Relaxed structures from a DFT study of the fcc Rh(111) / L10 TiAl(101) junction

They can include metastable forms and reference structures, such as a clean host or a free molecule. Learned potentials proposed many of the starting structures, and made any amorphous part.

The stack (30 Al, 65 Rh and 30 Ti atoms), relaxed in r2SCAN under constraints:
125
Lattice="9.7331 0 0 -4.9193 8.4591 0 0 0 34" pbc="T T F"
Rh 5.632 0.213 6.5
Rh 3.007 0.864 6.5
Rh 0.383 1.514 6.5
Rh 7.492 2.165 6.5
Rh 4.867 2.816 6.5
Rh 2.243 3.467 6.5
Rh -0.382 4.117 6.5
Rh 6.727 4.768 6.5
Rh 4.102 5.419 6.5
Rh 1.478 6.069 6.5
Rh -1.147 6.72 6.5
Rh -3.771 7.371 6.5
Rh 3.337 8.022 6.5
Rh 1.509 0.431 8.687
Rh 8.618 1.081 8.687
Rh 5.993 1.732 8.687
Rh 3.369 2.383 8.687
Rh 0.744 3.034 8.687
Rh -1.88 3.684 8.687
Rh 5.228 4.335 8.687
Rh 2.604 4.986 8.687
Rh -0.021 5.636 8.687
Rh -2.645 6.287 8.687
Rh 4.463 6.938 8.687
Rh 1.839 7.588 8.687
Rh -0.786 8.239 8.687
Rh 7.104 0.651 10.84
Rh 4.493 1.3 10.848
Rh 1.868 1.944 10.842
Rh -0.762 2.596 10.839
Rh 6.354 3.26 10.839
Rh 3.732 3.899 10.848
Rh 1.109 4.545 10.841
Rh -1.514 5.206 10.842
Rh 5.588 5.858 10.842
Rh 2.96 6.508 10.842
Rh -2.284 7.803 10.848
Rh -4.915 8.458 10.839
Rh 0.338 7.155 10.852
Rh 2.99 0.87 13.028
Rh 0.349 1.51 13.032
Rh 7.463 2.184 13.028
Rh 4.877 2.847 13.034
Rh 2.234 3.442 13.027
Rh -0.405 4.101 13.023
Rh 6.737 4.788 13.018
Rh 4.089 5.433 13.025
Rh 1.45 6.04 13.024
Rh -3.805 7.389 13.029
Rh 3.288 8.039 13.019
Rh 5.608 0.229 13.055
Rh -1.156 6.714 13.05
Rh 2.626 4.922 15.181
Rh 4.399 7.003 15.198
Rh 1.49 0.438 15.28
Rh 8.531 1.098 15.289
Rh 5.979 1.763 15.329
Rh 3.418 2.339 15.285
Rh 0.747 2.979 15.258
Rh -1.863 3.707 15.282
Rh 5.256 4.44 15.267
Rh 0.008 5.566 15.328
Rh -2.665 6.356 15.308
Rh 1.748 7.533 15.265
Rh -0.797 8.219 15.291
Ti 0.066 0.969 17.344
Al 7.311 2.386 17.346
Al 4.816 1 17.371
Ti 2.3 2.503 17.356
Ti 4.756 3.728 17.379
Al -0.08 3.885 17.366
Ti -2.48 5.156 17.362
Ti -0.068 6.725 17.4
Al -2.467 8.003 17.367
Ti 2.477 8.102 17.376
Al 2.349 5.32 17.501
Al 4.879 6.543 17.463
Al 1.61 0.991 19.703
Ti 6.455 1.008 19.687
Ti -0.84 2.399 19.683
Al 4.001 2.392 19.704
Ti 1.573 3.82 19.728
Al 6.449 3.8 19.68
Al -0.852 5.228 19.689
Ti 4.02 5.22 19.728
Ti -3.272 6.636 19.717
Al 1.582 6.658 19.709
Al 4.021 8.038 19.708
Ti -0.872 8.059 19.724
Ti 3.241 0.962 22.022
Al 8.114 0.959 22.011
Al 0.799 2.365 22.02
Ti 5.667 2.372 22.012
Ti -1.637 3.781 22.007
Al 3.226 3.776 22.03
Ti 0.788 5.193 22.024
Al 5.659 5.186 22.024
Al -1.652 6.598 22.025
Ti 3.215 6.597 22.027
Ti -4.096 8.006 22.027
Al 0.773 8.014 22.023
Ti 0.022 0.92 24.332
Al 4.889 0.92 24.332
Ti 2.447 2.33 24.332
Al 7.314 2.33 24.332
Al 0.005 3.739 24.332
Ti 4.871 3.739 24.332
Ti -2.437 5.149 24.332
Al 2.429 5.149 24.332
Ti -0.013 6.559 24.332
Al 4.854 6.559 24.332
Al -2.455 7.969 24.332
Ti 2.412 7.969 24.332
Al 1.663 0.889 26.648
Ti 6.529 0.889 26.648
Ti -0.779 2.299 26.648
Al 4.087 2.299 26.648
Ti 1.645 3.709 26.648
Al 6.512 3.709 26.648
Al -0.797 5.119 26.648
Ti 4.069 5.119 26.648
Ti -3.239 6.528 26.648
Al 1.627 6.528 26.648
Ti -0.815 7.938 26.648
Al 4.052 7.938 26.648

The stack (30 Al, 65 Rh and 30 Ti atoms), relaxed in r2SCAN under constraints:
125
Lattice="9.7331 0 0 -4.9193 8.4591 0 0 0 34" pbc="T T F"
Rh 5.632 0.213 6.5
Rh 3.007 0.864 6.5
Rh 0.383 1.514 6.5
Rh 7.492 2.165 6.5
Rh 4.867 2.816 6.5
Rh 2.243 3.467 6.5
Rh -0.382 4.117 6.5
Rh 6.727 4.768 6.5
Rh 4.102 5.419 6.5
Rh 1.478 6.069 6.5
Rh -1.147 6.72 6.5
Rh -3.771 7.371 6.5
Rh 3.337 8.022 6.5
Rh 1.509 0.431 8.687
Rh 8.618 1.081 8.687
Rh 5.993 1.732 8.687
Rh 3.369 2.383 8.687
Rh 0.744 3.034 8.687
Rh -1.88 3.684 8.687
Rh 5.228 4.335 8.687
Rh 2.604 4.986 8.687
Rh -0.021 5.636 8.687
Rh -2.645 6.287 8.687
Rh 4.463 6.938 8.687
Rh 1.839 7.588 8.687
Rh -0.786 8.239 8.687
Rh 0.009 0.001 10.845
Rh 7.118 0.642 10.845
Rh 4.491 1.293 10.839
Rh 1.872 1.958 10.837
Rh -0.753 2.6 10.846
Rh 6.357 3.245 10.843
Rh 3.736 3.903 10.846
Rh 1.105 4.556 10.844
Rh -1.525 5.207 10.841
Rh 2.965 6.501 10.849
Rh 0.336 7.155 10.84
Rh -2.299 7.808 10.838
Rh 5.584 5.854 10.85
Rh 5.604 0.202 13.034
Rh 2.98 0.875 13.026
Rh 0.397 1.549 13.022
Rh 7.491 2.147 13.03
Rh 4.846 2.792 13.024
Rh 2.25 3.48 13.028
Rh -0.401 4.136 13.024
Rh 6.695 4.752 13.027
Rh 1.446 6.084 13.031
Rh -1.193 6.737 13.021
Rh -3.798 7.393 13.043
Rh 3.326 8.029 13.031
Rh 4.091 5.411 13.053
Rh 6.018 1.662 15.242
Rh -1.879 3.655 15.172
Rh -0.087 5.696 15.212
Rh 1.496 0.476 15.302
Rh 8.67 1.058 15.271
Rh 3.398 2.379 15.291
Rh 0.757 3.145 15.285
Rh 5.238 4.254 15.327
Rh 2.588 5.028 15.303
Rh -2.754 6.259 15.268
Rh 4.451 6.914 15.295
Rh 1.84 7.576 15.296
Rh -0.855 8.24 15.29
Al 2.934 0.954 17.338
Ti 0.48 8.025 17.344
Ti 7.655 1.053 17.371
Ti 0.425 2.277 17.38
Al 5.282 2.478 17.384
Ti 2.89 3.76 17.36
Al 0.522 5.096 17.422
Ti 5.323 5.309 17.414
Ti -1.856 6.616 17.371
Al 2.891 6.599 17.362
Al -4.436 8.02 17.365
Al -1.99 3.845 17.539
Al -0.355 0.957 19.698
Ti 4.531 0.967 19.692
Al 2.095 2.368 19.678
Ti 6.946 2.382 19.739
Ti -0.33 3.785 19.73
Al 4.522 3.8 19.696
Al -2.775 5.219 19.717
Ti 2.098 5.207 19.714
Al -0.338 6.603 19.711
Ti 4.494 6.63 19.721
Ti -2.818 8.024 19.679
Al 2.055 8.016 19.707
Ti 1.308 0.94 22.008
Al 6.172 0.93 22.026
Al -1.131 2.343 22.032
Ti 3.738 2.347 22.012
Al 1.302 3.753 22.025
Ti 6.162 3.758 22.031
Ti -1.143 5.163 22.031
Al 3.722 5.166 22.026
Al -3.586 6.581 22.023
Ti 1.277 6.573 22.027
Al -1.166 7.983 22.013
Ti 3.695 7.989 22.022
Al 2.955 0.896 24.334
Ti 7.822 0.896 24.334
Ti 0.513 2.306 24.334
Al 5.38 2.306 24.334
Al -1.929 3.716 24.334
Ti 2.938 3.716 24.334
Al 0.496 5.126 24.334
Ti 5.362 5.126 24.334
Ti -1.946 6.536 24.334
Al 2.92 6.536 24.334
Al -4.389 7.946 24.334
Ti 0.478 7.946 24.334
Al -0.271 0.866 26.65
Ti 4.595 0.866 26.65
Al 2.153 2.275 26.65
Ti 7.02 2.275 26.65
Ti -0.289 3.685 26.65
Al 4.578 3.685 26.65
Al -2.731 5.095 26.65
Ti 2.136 5.095 26.65
Al -0.306 6.505 26.65
Ti 4.56 6.505 26.65
Ti -2.748 7.915 26.65
Al 2.118 7.915 26.65

The stack (30 Al, 65 Rh and 30 Ti atoms), relaxed in r2SCAN under constraints:
125
Lattice="9.7331 0 0 -4.9193 8.4591 0 0 0 34" pbc="T T F"
Rh 5.632 0.213 6.5
Rh 3.007 0.864 6.5
Rh 0.383 1.514 6.5
Rh 7.492 2.165 6.5
Rh 4.867 2.816 6.5
Rh 2.243 3.467 6.5
Rh -0.382 4.117 6.5
Rh 6.727 4.768 6.5
Rh 4.102 5.419 6.5
Rh 1.478 6.069 6.5
Rh -1.147 6.72 6.5
Rh -3.771 7.371 6.5
Rh 3.337 8.022 6.5
Rh 1.509 0.431 8.687
Rh 8.618 1.081 8.687
Rh 5.993 1.732 8.687
Rh 3.369 2.383 8.687
Rh 0.744 3.034 8.687
Rh -1.88 3.684 8.687
Rh 5.228 4.335 8.687
Rh 2.604 4.986 8.687
Rh -0.021 5.636 8.687
Rh -2.645 6.287 8.687
Rh 4.463 6.938 8.687
Rh 1.839 7.588 8.687
Rh -0.786 8.239 8.687
Rh 9.73 0 10.843
Rh 4.491 1.295 10.843
Rh 1.86 1.946 10.838
Rh -0.758 2.609 10.84
Rh 6.355 3.251 10.849
Rh 3.733 3.895 10.84
Rh 1.109 4.558 10.839
Rh -1.519 5.21 10.844
Rh 5.587 5.858 10.845
Rh -2.29 7.808 10.84
Rh 7.117 0.651 10.852
Rh 2.965 6.507 10.853
Rh 0.343 7.156 10.85
Rh 5.615 0.223 13.032
Rh 2.964 0.873 13.037
Rh 0.348 1.541 13.025
Rh 7.499 2.197 13.044
Rh 4.843 2.798 13.03
Rh 2.214 3.458 13.015
Rh -0.37 4.146 13.021
Rh 6.72 4.779 13.025
Rh 4.08 5.385 13.022
Rh -1.175 6.743 13.026
Rh -3.821 7.392 13.03
Rh 1.469 6.068 13.054
Rh 3.31 8.033 13.057
Rh 5.267 4.265 15.202
Rh -2.695 6.351 15.183
Rh 1.405 0.457 15.287
Rh 8.596 1.085 15.337
Rh 6.026 1.701 15.303
Rh 3.357 2.346 15.288
Rh 0.744 3.068 15.28
Rh -1.849 3.765 15.266
Rh 2.631 4.924 15.309
Rh -0.048 5.711 15.331
Rh 4.387 6.867 15.276
Rh 1.815 7.581 15.293
Rh -0.822 8.267 15.253
Ti 2.597 0.331 17.347
Al 7.317 0.416 17.368
Al 0.086 1.802 17.364
Ti 4.832 1.862 17.367
Ti 7.244 3.154 17.389
Al 2.436 3.281 17.362
Ti 0.03 4.545 17.387
Ti 2.444 6.11 17.381
Al 0.048 7.4 17.373
Ti 4.958 7.527 17.394
Al 4.832 4.73 17.477
Al -2.369 5.957 17.497
Al 0.885 0.426 19.708
Ti 5.726 0.416 19.693
Al 3.273 1.83 19.712
Ti 8.168 1.806 19.699
Ti 0.836 3.22 19.725
Al 5.683 3.239 19.722
Al -1.615 4.62 19.713
Ti 3.241 4.637 19.726
Al 0.813 6.047 19.695
Ti 5.685 6.056 19.739
Ti -1.611 7.463 19.731
Al 3.252 7.471 19.691
Ti 8.944 0.448 22.021
Al 4.078 0.455 22.028
Ti 1.636 1.859 22.027
Al 6.497 1.86 22.021
Al -0.815 3.265 22.031
Ti 4.054 3.273 22.037
Al 1.609 4.681 22.032
Ti 6.477 4.682 22.037
Ti -0.83 6.086 22.029
Al 4.033 6.093 22.032
Al -3.268 7.504 22.037
Ti 1.595 7.498 22.018
Ti 2.421 0.493 24.341
Al 7.288 0.493 24.341
Al -0.021 1.903 24.341
Ti 4.846 1.903 24.341
Al 2.404 3.313 24.341
Ti 7.27 3.313 24.341
Ti -0.038 4.723 24.341
Al 4.828 4.723 24.341
Al -2.48 6.132 24.341
Ti 2.386 6.132 24.341
Al -0.056 7.542 24.341
Ti 4.811 7.542 24.341
Al 0.781 0.524 26.657
Ti 5.648 0.524 26.657
Al 3.206 1.934 26.657
Ti 8.072 1.934 26.657
Ti 0.764 3.344 26.657
Al 5.63 3.344 26.657
Al -1.678 4.753 26.657
Ti 3.188 4.753 26.657
Al 0.746 6.163 26.657
Ti 5.613 6.163 26.657
Ti -1.696 7.573 26.657
Al 3.171 7.573 26.657

The stack (30 Al, 64 Rh and 30 Ti atoms), relaxed in r2SCAN under constraints:
124
Lattice="9.7331 0 0 -4.9193 8.4591 0 0 0 34" pbc="T T F"
Rh 5.632 0.213 6.5
Rh 3.007 0.864 6.5
Rh 0.383 1.514 6.5
Rh 7.492 2.165 6.5
Rh 4.867 2.816 6.5
Rh 2.243 3.467 6.5
Rh -0.382 4.117 6.5
Rh 6.727 4.768 6.5
Rh 4.102 5.419 6.5
Rh 1.478 6.069 6.5
Rh -1.147 6.72 6.5
Rh -3.771 7.371 6.5
Rh 3.337 8.022 6.5
Rh 1.509 0.431 8.687
Rh 8.618 1.081 8.687
Rh 5.993 1.732 8.687
Rh 3.369 2.383 8.687
Rh 0.744 3.034 8.687
Rh -1.88 3.684 8.687
Rh 5.228 4.335 8.687
Rh 2.604 4.986 8.687
Rh -0.021 5.636 8.687
Rh -2.645 6.287 8.687
Rh 4.463 6.938 8.687
Rh 1.839 7.588 8.687
Rh -0.786 8.239 8.687
Rh 1.85 1.955 10.835
Rh -0.754 2.616 10.85
Rh 6.365 3.244 10.846
Rh 3.727 3.882 10.837
Rh 1.11 4.549 10.843
Rh -1.497 5.217 10.839
Rh 5.597 5.841 10.837
Rh 2.963 6.481 10.837
Rh -2.303 7.82 10.838
Rh 4.799 8.458 10.829
Rh 7.117 0.644 10.859
Rh 4.485 1.297 10.855
Rh 0.344 7.158 10.856
Rh 2.948 0.895 13.019
Rh 0.323 1.492 12.994
Rh 4.92 2.804 13.037
Rh 2.245 3.447 13.024
Rh 6.766 4.771 12.971
Rh 4.13 5.369 12.977
Rh 1.478 6.063 13.026
Rh -1.181 6.802 12.997
Rh -3.814 7.365 12.958
Rh 3.302 7.95 13.021
Rh 5.601 0.239 13.085
Rh 7.509 2.147 13.065
Rh -0.369 4.164 13.052
Rh 1.409 1.785 15.338
Rh 6.177 1.781 15.349
Rh 1.346 4.61 15.32
Rh 3.869 0.263 15.362
Rh 8.698 0.46 15.382
Rh -1.106 3.183 15.385
Rh 3.72 3.191 15.358
Rh 6.136 4.589 15.439
Rh -1.045 5.904 15.407
Rh 3.777 6.071 15.422
Rh 1.394 7.412 15.365
Rh -3.481 7.394 15.456
Ti 0.625 0.392 17.311
Ti 3.076 1.768 17.299
Al 0.579 3.191 17.304
Ti -1.91 4.59 17.341
Al 2.992 4.616 17.32
Ti 0.561 6.024 17.327
Al 5.482 0.367 17.355
Al 7.866 1.788 17.361
Ti 5.439 3.184 17.371
Al 5.401 6.022 17.38
Al -1.856 7.399 17.367
Ti 2.991 7.473 17.351
Al 2.225 0.388 19.668
Ti 7.078 0.397 19.7
Ti -0.221 1.801 19.691
Al 4.637 1.791 19.681
Ti 2.198 3.21 19.664
Al 7.06 3.204 19.686
Al -0.247 4.612 19.66
Ti 4.616 4.621 19.7
Ti -2.689 6.026 19.708
Al 2.178 6.029 19.666
Ti -0.262 7.433 19.696
Al 4.607 7.446 19.679
Ti 3.855 0.352 22.004
Al 8.723 0.355 22.001
Al 1.416 1.764 21.992
Ti 6.275 1.765 22.008
Ti -1.031 3.176 21.998
Al 3.833 3.17 21.997
Ti 1.395 4.582 21.99
Al 6.258 4.581 22.004
Al -1.045 5.99 22
Ti 3.817 5.995 22.002
Ti -3.49 7.406 22.002
Al 1.379 7.4 22.001
Ti 0.631 0.313 24.311
Al 5.497 0.313 24.311
Ti 3.055 1.723 24.311
Al 7.922 1.723 24.311
Al 0.613 3.133 24.311
Ti 5.48 3.133 24.311
Ti -1.829 4.543 24.311
Al 3.038 4.543 24.311
Ti 0.596 5.953 24.311
Al 5.462 5.953 24.311
Al -1.846 7.363 24.311
Ti 3.02 7.363 24.311
Al 2.271 0.282 26.628
Ti 7.138 0.282 26.628
Ti -0.171 1.692 26.628
Al 4.695 1.692 26.628
Ti 2.253 3.102 26.628
Al 7.12 3.102 26.628
Al -0.189 4.512 26.628
Ti 4.678 4.512 26.628
Ti -2.631 5.922 26.628
Al 2.236 5.922 26.628
Ti -0.206 7.332 26.628
Al 4.66 7.332 26.628

The stack (30 Al, 65 Rh and 30 Ti atoms, net moment 11.8 μB), relaxed in r2SCAN under constraints:
125
Lattice="9.7331 0 0 -4.9193 8.4591 0 0 0 34" pbc="T T F"
Rh 5.632 0.213 6.5
Rh 3.007 0.864 6.5
Rh 0.383 1.514 6.5
Rh 7.492 2.165 6.5
Rh 4.867 2.816 6.5
Rh 2.243 3.467 6.5
Rh -0.382 4.117 6.5
Rh 6.727 4.768 6.5
Rh 4.102 5.419 6.5
Rh 1.478 6.069 6.5
Rh -1.147 6.72 6.5
Rh -3.771 7.371 6.5
Rh 3.337 8.022 6.5
Rh 1.509 0.431 8.687
Rh 8.618 1.081 8.687
Rh 5.993 1.732 8.687
Rh 3.369 2.383 8.687
Rh 0.744 3.034 8.687
Rh -1.88 3.684 8.687
Rh 5.228 4.335 8.687
Rh 2.604 4.986 8.687
Rh -0.021 5.636 8.687
Rh -2.645 6.287 8.687
Rh 4.463 6.938 8.687
Rh 1.839 7.588 8.687
Rh -0.786 8.239 8.687
Rh 0.007 -0.001 10.843
Rh 7.106 0.651 10.844
Rh 1.87 1.944 10.846
Rh -0.761 2.596 10.842
Rh 6.356 3.26 10.842
Rh 1.111 4.544 10.844
Rh -1.511 5.207 10.845
Rh 5.591 5.859 10.845
Rh 2.963 6.508 10.846
Rh 4.496 1.3 10.853
Rh 3.734 3.9 10.853
Rh 0.341 7.155 10.855
Rh -2.281 7.804 10.852
Rh 2.994 0.871 13.029
Rh 0.351 1.513 13.035
Rh 7.464 2.187 13.03
Rh 4.88 2.847 13.038
Rh 2.236 3.443 13.032
Rh -0.403 4.103 13.024
Rh 6.741 4.788 13.019
Rh 4.096 5.434 13.029
Rh 1.456 6.039 13.024
Rh -3.8 7.388 13.031
Rh 3.291 8.04 13.022
Rh 5.611 0.229 13.057
Rh -1.151 6.714 13.051
Rh 2.637 4.924 15.187
Rh 4.409 7.009 15.2
Rh 1.489 0.443 15.277
Rh 8.529 1.1 15.292
Rh 5.975 1.759 15.333
Rh 3.413 2.34 15.294
Rh 0.75 2.982 15.263
Rh -1.863 3.708 15.286
Rh 5.261 4.439 15.275
Rh 0.018 5.566 15.326
Rh -2.658 6.358 15.31
Rh 1.754 7.53 15.264
Rh -0.796 8.221 15.29
Ti 0.036 0.959 17.354
Al 4.78 1.01 17.373
Al 7.276 2.395 17.35
Ti 2.264 2.492 17.364
Ti 4.713 3.735 17.383
Al -0.119 3.884 17.358
Ti -2.517 5.157 17.366
Ti -0.105 6.728 17.396
Al -2.502 7.999 17.365
Ti 2.437 8.112 17.384
Al 2.298 5.323 17.497
Al 4.831 6.541 17.475
Al 1.581 0.978 19.713
Ti 6.426 1.002 19.695
Ti -0.866 2.39 19.688
Al 3.974 2.384 19.711
Ti 1.539 3.801 19.729
Al 6.414 3.795 19.678
Al -0.885 5.226 19.688
Ti 3.986 5.212 19.736
Ti -3.304 6.631 19.721
Al 1.547 6.649 19.712
Ti -0.905 8.047 19.726
Al 3.987 8.028 19.717
Ti 3.211 0.945 22.025
Al 8.084 0.947 22.026
Al 0.77 2.351 22.037
Ti 5.637 2.367 22.023
Ti -1.665 3.769 22.011
Al 3.195 3.765 22.041
Ti 0.756 5.175 22.023
Al 5.629 5.175 22.036
Al -1.681 6.586 22.037
Ti 3.183 6.59 22.038
Ti -4.125 7.992 22.035
Al 0.741 8.005 22.035
Ti -0.017 0.928 24.347
Al 4.85 0.928 24.347
Ti 2.408 2.338 24.347
Al 7.274 2.338 24.347
Al -0.034 3.748 24.347
Ti 4.832 3.748 24.347
Ti -2.477 5.157 24.347
Al 2.39 5.157 24.347
Ti -0.052 6.567 24.347
Al 4.814 6.567 24.347
Al -2.494 7.977 24.347
Ti 2.372 7.977 24.347
Al 1.623 0.897 26.664
Ti 6.49 0.897 26.664
Ti -0.819 2.307 26.664
Al 4.048 2.307 26.664
Ti 1.606 3.717 26.664
Al 6.472 3.717 26.664
Al -0.836 5.127 26.664
Ti 4.03 5.127 26.664
Ti -3.279 6.536 26.664
Al 1.588 6.536 26.664
Ti -0.854 7.946 26.664
Al 4.012 7.946 26.664

One of the parted halves (65 Rh atoms), relaxed in r2SCAN with the first 26 atoms held:
65
Lattice="9.7331 0 0 -4.9193 8.4591 0 0 0 34" pbc="T T F"
Rh 5.632 0.213 6.5
Rh 3.007 0.864 6.5
Rh 0.383 1.514 6.5
Rh 7.492 2.165 6.5
Rh 4.867 2.816 6.5
Rh 2.243 3.467 6.5
Rh -0.382 4.117 6.5
Rh 6.727 4.768 6.5
Rh 4.102 5.419 6.5
Rh 1.478 6.069 6.5
Rh -1.147 6.72 6.5
Rh -3.771 7.371 6.5
Rh 3.337 8.022 6.5
Rh 1.509 0.431 8.687
Rh 8.618 1.081 8.687
Rh 5.993 1.732 8.687
Rh 3.369 2.383 8.687
Rh 0.744 3.034 8.687
Rh -1.88 3.684 8.687
Rh 5.228 4.335 8.687
Rh 2.604 4.986 8.687
Rh -0.021 5.636 8.687
Rh -2.645 6.287 8.687
Rh 4.463 6.938 8.687
Rh 1.839 7.588 8.687
Rh -0.786 8.239 8.687
Rh 7.119 0.648 10.863
Rh 4.494 1.299 10.863
Rh 1.87 1.949 10.863
Rh -0.755 2.6 10.863
Rh 6.354 3.251 10.863
Rh 3.73 3.902 10.863
Rh 1.105 4.553 10.863
Rh -1.519 5.203 10.863
Rh 5.589 5.854 10.864
Rh 2.965 6.504 10.863
Rh 0.34 7.155 10.864
Rh -2.284 7.806 10.863
Rh -4.909 8.457 10.863
Rh 5.619 0.215 13.046
Rh 2.994 0.866 13.045
Rh 0.37 1.516 13.045
Rh 7.479 2.168 13.046
Rh 4.855 2.818 13.046
Rh 2.23 3.468 13.047
Rh -0.395 4.119 13.046
Rh 6.714 4.77 13.046
Rh 4.089 5.421 13.047
Rh 1.465 6.072 13.046
Rh -1.16 6.722 13.046
Rh -3.784 7.373 13.047
Rh 3.325 8.024 13.045
Rh 1.494 0.432 15.188
Rh 8.604 1.083 15.188
Rh 5.978 1.732 15.188
Rh 3.356 2.384 15.188
Rh 0.729 3.034 15.188
Rh -1.894 3.686 15.188
Rh 5.213 4.335 15.188
Rh 2.589 4.988 15.188
Rh -0.035 5.636 15.188
Rh -2.659 6.288 15.188
Rh 4.449 6.938 15.189
Rh 1.825 7.59 15.188
Rh -0.8 8.241 15.188

One of the parted halves (65 Rh atoms, net moment 13.5 μB), relaxed in r2SCAN with the first 26 atoms held:
65
Lattice="9.7331 0 0 -4.9193 8.4591 0 0 0 34" pbc="T T F"
Rh 5.632 0.213 6.5
Rh 3.007 0.864 6.5
Rh 0.383 1.514 6.5
Rh 7.492 2.165 6.5
Rh 4.867 2.816 6.5
Rh 2.243 3.467 6.5
Rh -0.382 4.117 6.5
Rh 6.727 4.768 6.5
Rh 4.102 5.419 6.5
Rh 1.478 6.069 6.5
Rh -1.147 6.72 6.5
Rh -3.771 7.371 6.5
Rh 3.337 8.022 6.5
Rh 1.509 0.431 8.687
Rh 8.618 1.081 8.687
Rh 5.993 1.732 8.687
Rh 3.369 2.383 8.687
Rh 0.744 3.034 8.687
Rh -1.88 3.684 8.687
Rh 5.228 4.335 8.687
Rh 2.604 4.986 8.687
Rh -0.021 5.636 8.687
Rh -2.645 6.287 8.687
Rh 4.463 6.938 8.687
Rh 1.839 7.588 8.687
Rh -0.786 8.239 8.687
Rh 7.119 0.648 10.864
Rh 4.495 1.299 10.864
Rh 1.87 1.95 10.864
Rh -0.754 2.6 10.864
Rh 6.354 3.251 10.864
Rh 3.73 3.902 10.864
Rh 1.105 4.553 10.864
Rh -1.519 5.203 10.864
Rh 5.589 5.854 10.864
Rh 2.965 6.505 10.864
Rh 0.34 7.155 10.864
Rh -2.284 7.806 10.864
Rh -4.909 8.457 10.864
Rh 5.62 0.215 13.045
Rh 2.995 0.866 13.045
Rh 0.371 1.516 13.045
Rh 7.479 2.167 13.045
Rh 4.855 2.818 13.045
Rh 2.231 3.469 13.045
Rh -0.394 4.119 13.045
Rh 6.715 4.77 13.045
Rh 4.09 5.421 13.045
Rh 1.466 6.071 13.045
Rh -1.159 6.722 13.045
Rh -3.783 7.373 13.045
Rh 3.325 8.023 13.045
Rh 1.494 0.431 15.189
Rh 8.603 1.082 15.19
Rh 5.978 1.733 15.19
Rh 3.354 2.384 15.189
Rh 0.729 3.034 15.189
Rh -1.895 3.685 15.19
Rh 5.213 4.335 15.19
Rh 2.589 4.987 15.189
Rh -0.036 5.637 15.189
Rh -2.66 6.288 15.189
Rh 4.449 6.938 15.19
Rh 1.824 7.589 15.19
Rh -0.8 8.24 15.189

One of the parted halves (30 Al and 30 Ti atoms), relaxed in r2SCAN with the first 24 atoms held:
60
Lattice="9.7331 0 0 -4.9193 8.4591 0 0 0 34" pbc="T T F"
Ti -0.017 0.928 24.347
Al 4.85 0.928 24.347
Ti 2.408 2.338 24.347
Al 7.274 2.338 24.347
Al -0.034 3.748 24.347
Ti 4.832 3.748 24.347
Ti -2.477 5.157 24.347
Al 2.39 5.157 24.347
Ti -0.052 6.567 24.347
Al 4.814 6.567 24.347
Al -2.494 7.977 24.347
Ti 2.372 7.977 24.347
Al 1.623 0.897 26.664
Ti 6.49 0.897 26.664
Ti -0.819 2.307 26.664
Al 4.048 2.307 26.664
Ti 1.606 3.717 26.664
Al 6.472 3.717 26.664
Al -0.836 5.127 26.664
Ti 4.03 5.127 26.664
Ti -3.279 6.536 26.664
Al 1.588 6.536 26.664
Ti -0.854 7.946 26.664
Al 4.012 7.946 26.664
Al 4.756 1.089 17.345
Al 7.181 2.498 17.345
Al -0.129 3.909 17.346
Al 2.296 5.318 17.345
Al 4.72 6.729 17.346
Al -2.588 8.138 17.345
Ti -0.102 1.075 17.475
Ti 2.322 2.484 17.475
Ti 4.747 3.894 17.475
Ti -2.562 5.304 17.475
Ti -0.138 6.714 17.475
Ti 2.286 8.124 17.475
Al 1.552 1.018 19.711
Ti 6.416 1.023 19.727
Ti -0.892 2.433 19.727
Al 3.977 2.428 19.711
Ti 1.532 3.843 19.727
Al 6.401 3.838 19.711
Al -0.907 5.248 19.711
Ti 3.957 5.253 19.727
Ti -3.352 6.662 19.727
Al 1.517 6.658 19.711
Ti -0.927 8.072 19.727
Al 3.942 8.068 19.711
Ti 3.2 0.975 22.031
Al 8.067 0.974 22.035
Al 0.758 2.384 22.035
Ti 5.624 2.385 22.031
Ti -1.684 3.795 22.031
Al 3.183 3.794 22.035
Ti 0.74 5.205 22.031
Al 5.607 5.204 22.035
Al -1.701 6.614 22.035
Ti 3.165 6.615 22.031
Ti -4.144 8.024 22.031
Al 0.723 8.024 22.035

One of the parted halves (30 Al and 30 Ti atoms, net moment 17 μB), relaxed in r2SCAN with the first 24 atoms held:
60
Lattice="9.7331 0 0 -4.9193 8.4591 0 0 0 34" pbc="T T F"
Ti -0.017 0.928 24.347
Al 4.85 0.928 24.347
Ti 2.408 2.338 24.347
Al 7.274 2.338 24.347
Al -0.034 3.748 24.347
Ti 4.832 3.748 24.347
Ti -2.477 5.157 24.347
Al 2.39 5.157 24.347
Ti -0.052 6.567 24.347
Al 4.814 6.567 24.347
Al -2.494 7.977 24.347
Ti 2.372 7.977 24.347
Al 1.623 0.897 26.664
Ti 6.49 0.897 26.664
Ti -0.819 2.307 26.664
Al 4.048 2.307 26.664
Ti 1.606 3.717 26.664
Al 6.472 3.717 26.664
Al -0.836 5.127 26.664
Ti 4.03 5.127 26.664
Ti -3.279 6.536 26.664
Al 1.588 6.536 26.664
Ti -0.854 7.946 26.664
Al 4.012 7.946 26.664
Al 4.707 1.174 17.321
Al 7.131 2.585 17.325
Al -0.178 3.995 17.322
Al 2.247 5.405 17.322
Al 4.671 6.814 17.322
Al -2.637 8.224 17.321
Ti -0.151 1.159 17.49
Ti 2.274 2.569 17.49
Ti 4.698 3.978 17.491
Ti -2.61 5.388 17.491
Ti -0.186 6.798 17.491
Ti 2.239 8.208 17.491
Al 1.541 1.039 19.706
Ti 6.411 1.033 19.725
Ti -0.898 2.443 19.724
Al 3.966 2.448 19.706
Ti 1.526 3.853 19.724
Al 6.39 3.858 19.707
Al -0.919 5.268 19.707
Ti 3.951 5.263 19.724
Ti -3.358 6.673 19.725
Al 1.506 6.678 19.707
Ti -0.933 8.082 19.725
Al 3.931 8.088 19.707
Ti 3.196 0.982 22.029
Al 8.064 0.98 22.037
Al 0.755 2.39 22.037
Ti 5.62 2.392 22.029
Ti -1.688 3.802 22.029
Al 3.179 3.8 22.036
Ti 0.736 5.212 22.029
Al 5.604 5.21 22.037
Al -1.705 6.619 22.037
Ti 3.161 6.622 22.029
Ti -4.148 8.032 22.03
Al 0.72 8.03 22.037
